Relaxed structures: Pm-3m RbCaF3(110) on F-43m GaAs(110)

3 cells of RbCaF3(110) on 4 of GaAs(110), with [1-11] along [1-10]; the film is strained by +4.0% and +4.0% in the plane and −3.0% along its normal. The learned potential PET-MAD placed the film on the substrate, for up to three pairs of terminations. DFT then relaxed up to 6 Å on each side of the interface, with the rest of the substrate held and the rest of the film rigid, and the same atoms of each slab alone.

The interface (48 As, 18 Ca, 54 F, 48 Ga and 18 Rb atoms), relaxed in r2SCAN+rVV10:
186
Lattice="7.9899 0 0 0 11.2994 0 0 0 56" pbc="T T F"
As 3.987 1.229 7.369
As 7.982 1.229 7.369
As 3.987 6.878 7.369
As 7.982 6.878 7.369
Ga 1.99 2.421 8.039
Ga 5.985 2.421 8.039
Ga 1.99 8.071 8.039
Ga 5.985 8.071 8.039
Ga 3.994 0.015 9.523
Ga 7.989 0.015 9.523
Ga 3.994 5.665 9.523
Ga 7.989 5.665 9.523
As 1.995 4.246 9.623
As 5.99 4.246 9.623
As 1.995 9.896 9.623
As 5.99 9.896 9.623
As 3.994 1.387 11.589
As 7.989 1.387 11.589
Ga 1.997 2.811 11.62
Ga 5.992 2.811 11.62
As 3.994 7.037 11.589
As 7.989 7.037 11.589
Ga 1.997 8.46 11.62
Ga 5.992 8.46 11.62
Ga 0 0 13.602
Ga 3.995 0 13.602
As 1.998 4.237 13.602
As 5.992 4.237 13.602
Ga 0 5.65 13.602
Ga 3.995 5.65 13.602
As 1.998 9.887 13.602
As 5.992 9.887 13.602
As 0 1.412 15.6
As 3.995 1.412 15.6
Ga 1.998 2.825 15.6
Ga 5.992 2.825 15.6
As 0 7.062 15.6
As 3.995 7.062 15.6
Ga 1.998 8.475 15.6
Ga 5.992 8.475 15.6
Ga 0 0 17.597
Ga 3.995 0 17.597
As 1.998 4.237 17.597
As 5.992 4.237 17.597
Ga 0 5.65 17.597
Ga 3.995 5.65 17.597
As 1.998 9.887 17.597
As 5.992 9.887 17.597
As 0 1.412 19.595
As 3.995 1.412 19.595
Ga 1.998 2.825 19.595
Ga 5.992 2.825 19.595
As 0 7.062 19.595
As 3.995 7.062 19.595
Ga 1.998 8.475 19.595
Ga 5.992 8.475 19.595
Ga 0 0 21.592
Ga 3.995 0 21.592
As 1.998 4.237 21.592
As 5.992 4.237 21.592
Ga 0 5.65 21.592
Ga 3.995 5.65 21.592
As 1.998 9.887 21.592
As 5.992 9.887 21.592
As 0 1.412 23.59
As 3.995 1.412 23.59
Ga 1.998 2.825 23.59
Ga 5.992 2.825 23.59
As 0 7.062 23.59
As 3.995 7.062 23.59
Ga 1.998 8.475 23.59
Ga 5.992 8.475 23.59
Ga 7.979 0.012 25.584
As 2.008 4.228 25.595
As 6.001 4.207 25.624
Ga 0.001 5.635 25.576
Ga 4.016 5.627 25.56
As 1.986 9.885 25.591
As 6.011 9.855 25.621
Ga 4.01 11.269 25.555
As 4.003 1.426 27.543
As 4.015 7.061 27.527
As 7.986 1.452 27.569
Ga 2.003 2.842 27.625
As 0.031 7.007 27.604
Ga 2.017 8.45 27.581
Ga 5.98 2.869 27.713
Ga 6.033 8.437 27.652
Ga 4.006 10.882 29.071
Ga 0.095 11.102 29.324
Ga 0.042 5.365 29.426
Ga 3.919 5.548 29.404
As 2.067 4.009 29.744
As 2.027 9.659 29.702
As 5.926 4.159 29.815
As 6.03 9.762 29.751
F 3.658 6.778 30.865
F 0.221 0.774 31.014
F 0.121 6.442 31.01
Ca 1.831 7.028 32.316
Ca 4.3 3.289 32.38
Rb 0.267 3.168 32.545
Rb 5.886 7.156 32.455
Ca 7.026 10.831 32.459
F 5.5 1.315 32.615
F 0.421 9.018 32.728
Rb 2.997 10.801 32.713
F 2.955 5.023 32.853
F 2.894 2.177 33.699
F 5.771 4.168 33.797
F 3.107 8.061 33.823
F 5.606 9.828 33.819
F 0.428 6.173 33.928
F 0.259 0.518 33.997
Ca 1.703 1.407 35.444
Ca 7.046 5.171 35.392
Ca 4.388 8.912 35.433
Rb 5.752 1.4 35.471
F 0.381 3.288 35.498
Rb 2.984 5.241 35.517
F 5.707 7.033 35.473
Rb 0.425 8.858 35.462
F 3.036 10.808 35.519
F 0.384 0.454 36.939
F 3.047 2.337 36.939
F 5.711 4.22 36.939
F 0.384 6.103 36.939
F 3.047 7.987 36.939
F 5.711 9.87 36.939
F 5.711 1.395 38.461
Rb 0.384 3.279 38.461
Ca 4.379 3.279 38.461
F 3.047 5.162 38.461
Ca 1.716 7.045 38.461
Rb 5.711 7.045 38.461
F 0.384 8.928 38.461
Rb 3.047 10.812 38.461
Ca 7.043 10.812 38.461
F 0.384 0.454 39.984
F 3.047 2.337 39.984
F 5.711 4.22 39.984
F 0.384 6.103 39.984
F 3.047 7.987 39.984
F 5.711 9.87 39.984
Ca 1.716 1.395 41.506
Rb 5.711 1.395 41.506
F 0.384 3.279 41.506
Rb 3.047 5.162 41.506
Ca 7.043 5.162 41.506
F 5.711 7.045 41.506
Rb 0.384 8.928 41.506
Ca 4.379 8.928 41.506
F 3.047 10.812 41.506
F 0.384 0.454 43.029
F 3.047 2.337 43.029
F 5.711 4.22 43.029
F 0.384 6.103 43.029
F 3.047 7.987 43.029
F 5.711 9.87 43.029
Rb 0.351 3.243 44.488
Rb 5.678 7.01 44.488
Rb 3.014 10.776 44.488
F 5.736 1.41 44.559
Ca 4.361 3.264 44.578
F 3.073 5.177 44.559
Ca 1.698 7.031 44.578
F 0.409 8.943 44.559
Ca 7.025 10.797 44.578
F 2.804 2.167 45.775
F 0.141 5.933 45.775
F 5.468 9.7 45.775
F 0.192 0.316 46.349
F 5.518 4.082 46.349
F 2.855 7.849 46.349
Ca 1.783 1.437 47.529
F 0.246 3.175 47.534
Ca 7.109 5.203 47.529
F 5.572 6.941 47.534
Ca 4.446 8.97 47.529
F 2.909 10.708 47.534
Rb 5.597 1.304 47.564
Rb 2.934 5.071 47.564
Rb 0.271 8.837 47.564
F 3.304 2.509 48.605
F 0.641 6.275 48.605
F 5.968 10.042 48.605

The strained slab of Pm-3m RbCaF3(110) alone (18 Ca, 54 F and 18 Rb atoms), relaxed in r2SCAN+rVV10:
90
Lattice="7.9899 0 0 0 11.2994 0 0 0 30.72" pbc="T T F"
F 0.644 0.567 6.76
F 5.967 4.333 6.755
F 3.304 8.097 6.758
Rb 0.255 3.121 7.769
Ca 4.459 3.266 7.833
Rb 5.584 6.886 7.766
Ca 1.795 7.032 7.836
Rb 2.924 10.652 7.764
Ca 7.123 10.801 7.835
F 5.619 1.261 7.863
F 2.958 5.029 7.873
F 0.297 8.799 7.873
F 2.867 2.134 8.993
F 0.195 5.9 8.984
F 5.523 9.674 8.99
F 0.161 0.24 9.588
F 5.501 3.99 9.585
F 2.83 7.764 9.588
Ca 1.728 1.338 10.772
F 0.425 3.238 10.796
Ca 7.057 5.102 10.771
F 5.738 6.994 10.793
Ca 4.394 8.866 10.771
F 3.074 10.761 10.796
Rb 5.729 1.342 10.867
Rb 3.079 5.112 10.871
Rb 0.432 8.896 10.875
F 0.415 0.405 12.317
F 3.079 2.288 12.317
F 5.742 4.172 12.317
F 0.415 6.055 12.317
F 3.079 7.938 12.317
F 5.742 9.821 12.317
F 5.742 1.347 13.84
Rb 0.415 3.23 13.84
Ca 4.41 3.23 13.84
F 3.079 5.113 13.84
Ca 1.747 6.996 13.84
Rb 5.742 6.996 13.84
F 0.415 8.88 13.84
Rb 3.079 10.763 13.84
Ca 7.074 10.763 13.84
F 0.415 0.405 15.362
F 3.079 2.288 15.362
F 5.742 4.172 15.362
F 0.415 6.055 15.362
F 3.079 7.938 15.362
F 5.742 9.821 15.362
Ca 1.747 1.347 16.885
Rb 5.742 1.347 16.885
F 0.415 3.23 16.885
Rb 3.079 5.113 16.885
Ca 7.074 5.113 16.885
F 5.742 6.996 16.885
Rb 0.415 8.88 16.885
Ca 4.41 8.88 16.885
F 3.079 10.763 16.885
F 0.415 0.405 18.407
F 3.079 2.288 18.407
F 5.742 4.172 18.407
F 0.415 6.055 18.407
F 3.079 7.938 18.407
F 5.742 9.821 18.407
F 5.767 1.362 19.938
Rb 0.382 3.195 19.866
F 3.104 5.128 19.938
Rb 5.709 6.961 19.866
F 0.44 8.895 19.938
Rb 3.046 10.728 19.866
Ca 4.392 3.216 19.956
Ca 1.729 6.982 19.956
Ca 7.056 10.749 19.956
F 2.836 2.118 21.153
F 0.172 5.885 21.153
F 5.499 9.651 21.153
F 0.223 0.267 21.728
F 5.549 4.034 21.728
F 2.886 7.8 21.728
Rb 5.628 1.256 22.942
Ca 1.814 1.388 22.908
F 0.277 3.126 22.912
Rb 2.965 5.022 22.942
Ca 7.14 5.154 22.908
F 5.604 6.893 22.912
Rb 0.302 8.789 22.942
Ca 4.477 8.921 22.908
F 2.94 10.659 22.912
F 3.336 2.46 23.983
F 0.672 6.227 23.983
F 5.999 9.993 23.983
